Relaxed crystal structures

Sc6O (P-31m), relaxed in r2SCAN:
{"group": "P-31m", "cell": {"a": 5.653, "c": 5.287}, "sites": [["Sc", "6k", 0.3229, 0, 0.2492], ["O", "1a", 0, 0, 0]]}

Sc6F (P-31m), relaxed in r2SCAN:
{"group": "P-31m", "cell": {"a": 5.744, "c": 5.273}, "sites": [["Sc", "6k", 0.3347, 0, 0.2571], ["F", "1a", 0, 0, 0]]}
